Relaxed surfaces of Mn11Ge8 (Pnma)

Miller indices refer to the conventional cell with roughly a = 13.0 Å, b = 5.0 Å, c = 15.7 Å. A slab's termination, or an adsorbate's site, needn't be the most stable one. Unless it was free, the lattice is the bulk crystal's, which may come from another functional.

A (100) slab with CO added as an adsorbate (1 C, 32 Ge, 44 Mn and 1 O atoms, net moment 125 μB), relaxed in RPBE with the first 56 atoms held:
78
Lattice="5.096 0 0 0 15.9557 0 0 0 27.3794" pbc="T T F"
Ge 1.274 11.971 5.768
Ge 1.274 0.912 6.502
Ge 3.822 7.853 6.541
Mn 1.274 14.372 6.491
Mn 0.004 9.995 6.749
Mn 2.544 9.995 6.749
Mn 3.822 12.761 6.665
Ge 1.274 4.829 6.81
Mn 3.822 0.124 7.21
Mn 3.822 5.458 7.344
Mn 1.274 7.358 7.473
Mn 2.561 2.766 7.557
Mn 5.083 2.766 7.557
Mn 1.274 12.038 8.404
Ge 3.822 11.162 8.635
Ge 2.578 14.183 8.657
Ge 5.066 14.183 8.657
Ge 1.274 9.536 8.881
Mn 3.822 8.511 9.243
Mn 1.274 0.459 9.284
Ge 3.822 1.491 9.375
Ge 0.013 6.188 9.488
Ge 2.535 6.188 9.488
Ge 1.274 3.13 9.685
Mn 3.822 4.031 9.816
Mn 0.033 10.783 10.732
Mn 2.515 10.783 10.732
Mn 1.274 13.48 10.715
Mn 3.822 15.265 10.711
Mn 1.274 8.05 10.821
Ge 3.822 12.834 11.408
Mn 1.274 4.897 11.48
Mn 2.558 1.922 11.573
Mn 5.086 1.922 11.573
Mn 3.822 6.467 11.736
Ge 3.822 8.989 11.807
Ge 1.274 15.699 11.754
Ge 3.822 4.06 12.263
Ge 1.274 11.895 12.617
Ge 3.822 0.257 13.125
Ge 1.274 6.967 13.072
Mn 1.274 9.488 13.144
Mn 0.01 14.034 13.306
Mn 2.538 14.034 13.306
Mn 3.822 11.059 13.399
Ge 1.274 3.121 13.472
Mn 2.581 5.173 14.147
Mn 5.063 5.173 14.147
Mn 3.822 7.906 14.058
Mn 1.274 0.691 14.168
Mn 3.822 2.476 14.164
Mn 1.274 11.925 15.063
Ge 3.822 12.825 15.195
Ge 2.562 9.768 15.392
Ge 5.083 9.768 15.392
Ge 1.274 14.465 15.505
Mn 1.277 7.449 15.636
Mn 3.836 15.48 15.577
Ge 3.825 6.43 15.999
Ge 0.034 1.795 16.216
Ge 2.526 1.777 16.225
Ge 1.276 4.811 16.252
Mn 3.818 3.925 16.487
Mn 3.845 8.618 17.416
Mn 0.023 13.223 17.376
Mn 2.491 13.223 17.352
Mn 1.267 10.562 17.501
Mn 1.256 15.861 17.66
Ge 3.833 11.18 17.922
Mn 0.003 6.003 18.127
Mn 2.559 6.002 18.129
Mn 1.278 3.211 18.218
Ge 1.287 8.15 18.342
Ge 3.838 15.088 18.295
Mn 3.837 1.626 18.418
C 0.838 13.064 18.993
Ge 3.833 4.03 19.122
O 1.179 12.951 20.122

A (100) slab with CO2H added as an adsorbate (1 C, 32 Ge, 1 H, 44 Mn and 2 O atoms, net moment 126 μB), relaxed in RPBE with the first 56 atoms held:
80
Lattice="5.096 0 0 0 15.9557 0 0 0 27.3794" pbc="T T F"
Ge 1.274 11.971 5.768
Ge 1.274 0.912 6.502
Ge 3.822 7.853 6.541
Mn 1.274 14.372 6.491
Mn 0.004 9.995 6.749
Mn 2.544 9.995 6.749
Mn 3.822 12.761 6.665
Ge 1.274 4.829 6.81
Mn 3.822 0.124 7.21
Mn 3.822 5.458 7.344
Mn 1.274 7.358 7.473
Mn 2.561 2.766 7.557
Mn 5.083 2.766 7.557
Mn 1.274 12.038 8.404
Ge 3.822 11.162 8.635
Ge 2.578 14.183 8.657
Ge 5.066 14.183 8.657
Ge 1.274 9.536 8.881
Mn 3.822 8.511 9.243
Mn 1.274 0.459 9.284
Ge 3.822 1.491 9.375
Ge 0.013 6.188 9.488
Ge 2.535 6.188 9.488
Ge 1.274 3.13 9.685
Mn 3.822 4.031 9.816
Mn 0.033 10.783 10.732
Mn 2.515 10.783 10.732
Mn 1.274 13.48 10.715
Mn 3.822 15.265 10.711
Mn 1.274 8.05 10.821
Ge 3.822 12.834 11.408
Mn 1.274 4.897 11.48
Mn 2.558 1.922 11.573
Mn 5.086 1.922 11.573
Mn 3.822 6.467 11.736
Ge 3.822 8.989 11.807
Ge 1.274 15.699 11.754
Ge 3.822 4.06 12.263
Ge 1.274 11.895 12.617
Ge 3.822 0.257 13.125
Ge 1.274 6.967 13.072
Mn 1.274 9.488 13.144
Mn 0.01 14.034 13.306
Mn 2.538 14.034 13.306
Mn 3.822 11.059 13.399
Ge 1.274 3.121 13.472
Mn 2.581 5.173 14.147
Mn 5.063 5.173 14.147
Mn 3.822 7.906 14.058
Mn 1.274 0.691 14.168
Mn 3.822 2.476 14.164
Mn 1.274 11.925 15.063
Ge 3.822 12.825 15.195
Ge 2.562 9.768 15.392
Ge 5.083 9.768 15.392
Ge 1.274 14.465 15.505
Mn 1.287 7.456 15.629
Mn 3.853 15.494 15.594
Ge 3.838 6.419 15.98
Ge 0.061 1.784 16.246
Ge 2.556 1.718 16.291
Ge 1.308 4.805 16.256
Mn 3.848 3.921 16.519
Mn 2.467 13.109 17.259
Mn 5.062 13.187 17.313
Mn 3.837 8.594 17.387
Mn 1.25 10.526 17.531
Mn 1.15 15.723 17.794
Mn 0.051 6.024 18.083
Mn 2.605 6.053 18.124
Ge 3.795 11.131 18.063
Mn 1.565 3.247 18.244
Ge 1.282 8.154 18.343
Ge 3.627 14.943 18.336
Mn 3.877 1.573 18.537
Ge 3.93 4.123 19.116
O 0.529 0.894 19.592
C 1.24 1.987 19.753
O 1.547 2.183 21.057
H 2.104 2.987 21.099

A (100) slab with CO2H added as an adsorbate (1 C, 32 Ge, 1 H, 44 Mn and 2 O atoms, net moment 125.8 μB), relaxed in RPBE with the first 56 atoms held:
80
Lattice="5.096 0 0 0 15.9557 0 0 0 27.3794" pbc="T T F"
Ge 1.274 11.971 5.768
Ge 1.274 0.912 6.502
Ge 3.822 7.853 6.541
Mn 1.274 14.372 6.491
Mn 0.004 9.995 6.749
Mn 2.544 9.995 6.749
Mn 3.822 12.761 6.665
Ge 1.274 4.829 6.81
Mn 3.822 0.124 7.21
Mn 3.822 5.458 7.344
Mn 1.274 7.358 7.473
Mn 2.561 2.766 7.557
Mn 5.083 2.766 7.557
Mn 1.274 12.038 8.404
Ge 3.822 11.162 8.635
Ge 2.578 14.183 8.657
Ge 5.066 14.183 8.657
Ge 1.274 9.536 8.881
Mn 3.822 8.511 9.243
Mn 1.274 0.459 9.284
Ge 3.822 1.491 9.375
Ge 0.013 6.188 9.488
Ge 2.535 6.188 9.488
Ge 1.274 3.13 9.685
Mn 3.822 4.031 9.816
Mn 0.033 10.783 10.732
Mn 2.515 10.783 10.732
Mn 1.274 13.48 10.715
Mn 3.822 15.265 10.711
Mn 1.274 8.05 10.821
Ge 3.822 12.834 11.408
Mn 1.274 4.897 11.48
Mn 2.558 1.922 11.573
Mn 5.086 1.922 11.573
Mn 3.822 6.467 11.736
Ge 3.822 8.989 11.807
Ge 1.274 15.699 11.754
Ge 3.822 4.06 12.263
Ge 1.274 11.895 12.617
Ge 3.822 0.257 13.125
Ge 1.274 6.967 13.072
Mn 1.274 9.488 13.144
Mn 0.01 14.034 13.306
Mn 2.538 14.034 13.306
Mn 3.822 11.059 13.399
Ge 1.274 3.121 13.472
Mn 2.581 5.173 14.147
Mn 5.063 5.173 14.147
Mn 3.822 7.906 14.058
Mn 1.274 0.691 14.168
Mn 3.822 2.476 14.164
Mn 1.274 11.925 15.063
Ge 3.822 12.825 15.195
Ge 2.562 9.768 15.392
Ge 5.083 9.768 15.392
Ge 1.274 14.465 15.505
Mn 1.269 7.463 15.625
Mn 3.799 15.502 15.597
Ge 3.836 6.42 15.989
Ge 0.03 1.743 16.24
Ge 1.236 4.828 16.25
Ge 2.519 1.787 16.264
Mn 3.833 3.916 16.545
Mn 0.051 13.143 17.288
Mn 2.552 13.152 17.3
Mn 3.784 8.608 17.401
Mn 1.281 10.522 17.53
Mn 1.444 15.813 17.722
Mn 2.489 6.063 18.037
Ge 3.835 11.13 18.075
Mn 5.038 6 18.177
Mn 1.229 3.343 18.283
Ge 1.23 8.148 18.345
Ge 3.905 14.985 18.284
Mn 3.834 1.598 18.481
Ge 3.582 4.162 19.147
C 1.151 0.747 19.491
O 0.525 1.891 19.666
H 1.887 15.271 20.485
O 1.42 0.154 20.679

A (100) slab (32 Ge and 44 Mn atoms, net moment 126.8 μB), relaxed in RPBE with the first 56 atoms held:
76
Lattice="5.096 0 0 0 15.9557 0 0 0 27.3794" pbc="T T F"
Ge 1.274 11.971 5.768
Ge 1.274 0.912 6.502
Ge 3.822 7.853 6.541
Mn 1.274 14.372 6.491
Mn 0.004 9.995 6.749
Mn 2.544 9.995 6.749
Mn 3.822 12.761 6.665
Ge 1.274 4.829 6.81
Mn 3.822 0.124 7.21
Mn 3.822 5.458 7.344
Mn 1.274 7.358 7.473
Mn 2.561 2.766 7.557
Mn 5.083 2.766 7.557
Mn 1.274 12.038 8.404
Ge 3.822 11.162 8.635
Ge 2.578 14.183 8.657
Ge 5.066 14.183 8.657
Ge 1.274 9.536 8.881
Mn 3.822 8.511 9.243
Mn 1.274 0.459 9.284
Ge 3.822 1.491 9.375
Ge 0.013 6.188 9.488
Ge 2.535 6.188 9.488
Ge 1.274 3.13 9.685
Mn 3.822 4.031 9.816
Mn 0.033 10.783 10.732
Mn 2.515 10.783 10.732
Mn 1.274 13.48 10.715
Mn 3.822 15.265 10.711
Mn 1.274 8.05 10.821
Ge 3.822 12.834 11.408
Mn 1.274 4.897 11.48
Mn 2.558 1.922 11.573
Mn 5.086 1.922 11.573
Mn 3.822 6.467 11.736
Ge 3.822 8.989 11.807
Ge 1.274 15.699 11.754
Ge 3.822 4.06 12.263
Ge 1.274 11.895 12.617
Ge 3.822 0.257 13.125
Ge 1.274 6.967 13.072
Mn 1.274 9.488 13.144
Mn 0.01 14.034 13.306
Mn 2.538 14.034 13.306
Mn 3.822 11.059 13.399
Ge 1.274 3.121 13.472
Mn 2.581 5.173 14.147
Mn 5.063 5.173 14.147
Mn 3.822 7.906 14.058
Mn 1.274 0.691 14.168
Mn 3.822 2.476 14.164
Mn 1.274 11.925 15.063
Ge 3.822 12.825 15.195
Ge 2.562 9.768 15.392
Ge 5.083 9.768 15.392
Ge 1.274 14.465 15.505
Mn 1.275 7.446 15.639
Mn 3.819 15.501 15.594
Ge 3.822 6.422 15.997
Ge 0.032 1.775 16.224
Ge 2.518 1.777 16.224
Ge 1.274 4.796 16.245
Mn 3.825 3.921 16.474
Mn 0.015 13.19 17.323
Mn 2.536 13.189 17.314
Mn 3.818 8.599 17.41
Mn 1.273 10.496 17.535
Mn 1.283 15.836 17.67
Mn 2.554 5.969 18.128
Mn 5.09 5.965 18.126
Ge 3.818 11.132 18.077
Mn 1.272 3.2 18.217
Ge 1.266 8.102 18.344
Mn 3.823 1.592 18.394
Ge 3.818 15.047 18.367
Ge 3.814 3.996 19.113

A (100) slab with H added as an adsorbate (32 Ge, 1 H and 44 Mn atoms, net moment 142.9 μB), relaxed in r2SCAN with the first 56 atoms held:
77
Lattice="5.0742 0 0 0 15.9581 0 0 0 27.3587" pbc="T T F"
Ge 1.269 11.992 5.713
Mn 1.269 14.406 6.418
Ge 1.269 0.918 6.504
Ge 3.806 7.861 6.491
Mn 3.806 12.84 6.615
Ge 1.269 4.835 6.685
Mn 0.013 9.989 6.675
Mn 2.524 9.989 6.675
Mn 3.806 0.16 7.174
Mn 3.806 5.455 7.283
Mn 1.269 7.309 7.428
Mn 2.548 2.798 7.538
Mn 5.063 2.798 7.538
Mn 1.269 12.029 8.354
Ge 3.806 11.141 8.565
Ge 2.569 14.18 8.609
Ge 5.042 14.18 8.609
Ge 1.269 9.521 8.825
Mn 3.806 8.492 9.195
Mn 1.269 0.415 9.273
Ge 3.806 1.481 9.37
Ge 0.015 6.174 9.493
Ge 2.522 6.174 9.493
Ge 1.269 3.093 9.706
Mn 3.806 4.008 9.825
Mn 0.025 10.77 10.693
Mn 2.512 10.77 10.693
Mn 1.269 13.517 10.676
Mn 3.806 15.266 10.669
Mn 1.269 8.072 10.785
Ge 3.806 12.85 11.398
Mn 1.269 4.869 11.483
Mn 2.546 1.93 11.571
Mn 5.065 1.93 11.571
Mn 3.806 6.443 11.772
Ge 3.806 8.98 11.798
Ge 1.269 15.705 11.751
Ge 3.806 4.044 12.28
Ge 1.269 11.914 12.578
Ge 3.806 0.253 13.108
Ge 1.269 6.978 13.06
Mn 1.269 9.515 13.087
Mn 0.009 14.028 13.288
Mn 2.528 14.028 13.288
Mn 3.806 11.089 13.376
Ge 1.269 3.108 13.461
Mn 3.806 7.886 14.074
Mn 1.269 0.692 14.189
Mn 3.806 2.441 14.182
Mn 2.562 5.188 14.166
Mn 5.049 5.188 14.166
Mn 1.269 11.95 15.034
Ge 3.806 12.866 15.153
Ge 2.552 9.784 15.366
Ge 5.06 9.784 15.366
Ge 1.269 14.477 15.488
Mn 3.807 15.529 15.582
Mn 1.268 7.467 15.663
Ge 3.805 6.438 16.029
Ge 0.029 1.777 16.256
Ge 2.51 1.775 16.257
Ge 1.268 4.822 16.301
Mn 3.805 3.939 16.508
Mn 0.016 13.144 17.306
Mn 2.52 13.143 17.306
Mn 3.808 8.624 17.438
Mn 1.268 10.576 17.564
Mn 1.267 15.816 17.685
Ge 3.805 11.13 18.054
Mn 1.272 3.115 18.247
Mn 2.552 5.998 18.185
Mn 5.059 6.002 18.184
H 1.268 12.424 18.293
Ge 3.805 14.992 18.327
Ge 1.27 8.14 18.362
Mn 3.809 1.533 18.478
Ge 3.809 3.979 19.135

A (100) slab with Cl added as an adsorbate (1 Cl, 32 Ge and 44 Mn atoms, net moment 143.7 μB), relaxed in r2SCAN with the first 56 atoms held:
77
Lattice="5.0742 0 0 0 15.9581 0 0 0 27.3587" pbc="T T F"
Ge 1.269 11.992 5.713
Mn 1.269 14.406 6.418
Ge 1.269 0.918 6.504
Ge 3.806 7.861 6.491
Mn 3.806 12.84 6.615
Ge 1.269 4.835 6.685
Mn 0.013 9.989 6.675
Mn 2.524 9.989 6.675
Mn 3.806 0.16 7.174
Mn 3.806 5.455 7.283
Mn 1.269 7.309 7.428
Mn 2.548 2.798 7.538
Mn 5.063 2.798 7.538
Mn 1.269 12.029 8.354
Ge 3.806 11.141 8.565
Ge 2.569 14.18 8.609
Ge 5.042 14.18 8.609
Ge 1.269 9.521 8.825
Mn 3.806 8.492 9.195
Mn 1.269 0.415 9.273
Ge 3.806 1.481 9.37
Ge 0.015 6.174 9.493
Ge 2.522 6.174 9.493
Ge 1.269 3.093 9.706
Mn 3.806 4.008 9.825
Mn 0.025 10.77 10.693
Mn 2.512 10.77 10.693
Mn 1.269 13.517 10.676
Mn 3.806 15.266 10.669
Mn 1.269 8.072 10.785
Ge 3.806 12.85 11.398
Mn 1.269 4.869 11.483
Mn 2.546 1.93 11.571
Mn 5.065 1.93 11.571
Mn 3.806 6.443 11.772
Ge 3.806 8.98 11.798
Ge 1.269 15.705 11.751
Ge 3.806 4.044 12.28
Ge 1.269 11.914 12.578
Ge 3.806 0.253 13.108
Ge 1.269 6.978 13.06
Mn 1.269 9.515 13.087
Mn 0.009 14.028 13.288
Mn 2.528 14.028 13.288
Mn 3.806 11.089 13.376
Ge 1.269 3.108 13.461
Mn 3.806 7.886 14.074
Mn 1.269 0.692 14.189
Mn 3.806 2.441 14.182
Mn 2.562 5.188 14.166
Mn 5.049 5.188 14.166
Mn 1.269 11.95 15.034
Ge 3.806 12.866 15.153
Ge 2.552 9.784 15.366
Ge 5.06 9.784 15.366
Ge 1.269 14.477 15.488
Mn 3.806 15.517 15.58
Mn 1.27 7.464 15.679
Ge 3.808 6.443 16.038
Ge 0.035 1.753 16.296
Ge 2.514 1.753 16.313
Ge 1.269 4.844 16.271
Mn 3.815 3.928 16.58
Mn 2.516 13.144 17.302
Mn 0.014 13.151 17.306
Mn 3.802 8.693 17.433
Mn 1.266 10.517 17.573
Mn 1.267 15.68 17.74
Mn 0.014 5.996 18.171
Mn 2.524 6.006 18.16
Ge 3.804 11.145 18.188
Mn 1.278 3.386 18.303
Ge 3.796 14.993 18.337
Ge 1.266 8.131 18.39
Mn 3.84 1.565 18.607
Ge 3.793 4.107 19.183
Cl 1.206 1.393 19.761

A (100) slab (32 Ge and 44 Mn atoms, net moment 143.7 μB), relaxed in r2SCAN with the first 56 atoms held:
76
Lattice="5.0742 0 0 0 15.9581 0 0 0 27.3587" pbc="T T F"
Ge 1.269 11.992 5.713
Mn 1.269 14.406 6.418
Ge 1.269 0.918 6.504
Ge 3.806 7.861 6.491
Mn 3.806 12.84 6.615
Ge 1.269 4.835 6.685
Mn 0.013 9.989 6.675
Mn 2.524 9.989 6.675
Mn 3.806 0.16 7.174
Mn 3.806 5.455 7.283
Mn 1.269 7.309 7.428
Mn 2.548 2.798 7.538
Mn 5.063 2.798 7.538
Mn 1.269 12.029 8.354
Ge 3.806 11.141 8.565
Ge 2.569 14.18 8.609
Ge 5.042 14.18 8.609
Ge 1.269 9.521 8.825
Mn 3.806 8.492 9.195
Mn 1.269 0.415 9.273
Ge 3.806 1.481 9.37
Ge 0.015 6.174 9.493
Ge 2.522 6.174 9.493
Ge 1.269 3.093 9.706
Mn 3.806 4.008 9.825
Mn 0.025 10.77 10.693
Mn 2.512 10.77 10.693
Mn 1.269 13.517 10.676
Mn 3.806 15.266 10.669
Mn 1.269 8.072 10.785
Ge 3.806 12.85 11.398
Mn 1.269 4.869 11.483
Mn 2.546 1.93 11.571
Mn 5.065 1.93 11.571
Mn 3.806 6.443 11.772
Ge 3.806 8.98 11.798
Ge 1.269 15.705 11.751
Ge 3.806 4.044 12.28
Ge 1.269 11.914 12.578
Ge 3.806 0.253 13.108
Ge 1.269 6.978 13.06
Mn 1.269 9.515 13.087
Mn 0.009 14.028 13.288
Mn 2.528 14.028 13.288
Mn 3.806 11.089 13.376
Ge 1.269 3.108 13.461
Mn 3.806 7.886 14.074
Mn 1.269 0.692 14.189
Mn 3.806 2.441 14.182
Mn 2.562 5.188 14.166
Mn 5.049 5.188 14.166
Mn 1.269 11.95 15.034
Ge 3.806 12.866 15.153
Ge 2.552 9.784 15.366
Ge 5.06 9.784 15.366
Ge 1.269 14.477 15.488
Mn 3.806 15.534 15.585
Mn 1.269 7.463 15.665
Ge 3.806 6.44 16.034
Ge 0.031 1.775 16.258
Ge 2.506 1.775 16.258
Ge 1.269 4.815 16.292
Mn 3.806 3.936 16.504
Mn 0.012 13.162 17.32
Mn 2.525 13.162 17.32
Mn 3.806 8.65 17.44
Mn 1.269 10.505 17.573
Mn 1.269 15.787 17.686
Mn 1.269 3.134 18.249
Mn 2.548 5.971 18.183
Mn 5.063 5.971 18.183
Ge 3.806 11.127 18.172
Ge 1.269 8.1 18.37
Ge 3.806 15.037 18.358
Mn 3.806 1.551 18.46
Ge 3.806 3.97 19.145
